Relaxed surfaces of MgZn3Te4 (P-43m)

Miller indices refer to the conventional cell with roughly a = 6.2 Å. A slab's termination, or an adsorbate's site, needn't be the most stable one. Unless it was free, the lattice is the bulk crystal's, which may come from another functional.

A (210) slab (4 Mg, 16 Te and 12 Zn atoms), relaxed in r2SCAN+rVV10 with the first 14 atoms held:
32
Lattice="6.1742 0 0 0 13.806 0 0 0 26.7454" pbc="T T F"
Zn 3.087 5.522 11.302
Zn 0 12.425 11.302
Te 4.586 0.631 11.972
Te 1.588 7.574 12.051
Mg 0 2.761 12.682
Zn 3.087 9.664 12.682
Te 1.588 11.755 13.313
Te 4.586 4.891 13.392
Zn 3.087 0 14.063
Zn 0 6.903 14.063
Te 4.586 8.915 14.734
Te 1.588 2.051 14.813
Zn 3.087 4.142 15.444
Mg 0 11.045 15.444
Te 4.277 2.185 7.722
Zn 5.428 4.082 9.028
Te 4.246 6.309 9.073
Te 1.594 12.873 9.222
Mg 6.103 1.1 9.31
Zn 2.981 1.187 9.808
Te 1.442 3.455 10.448
Mg 5.722 8.195 10.368
Te 4.463 10.533 10.598
Te 4.583 13.219 16.135
Te 1.389 6.078 16.184
Zn 2.596 8.329 16.275
Zn 6.106 1.507 16.841
Te 4.754 3.676 17.51
Zn 2.544 12.471 17.57
Te 1.455 10.18 17.68
Zn 3.016 2.097 18.226
Te 1.284 0.5 18.948
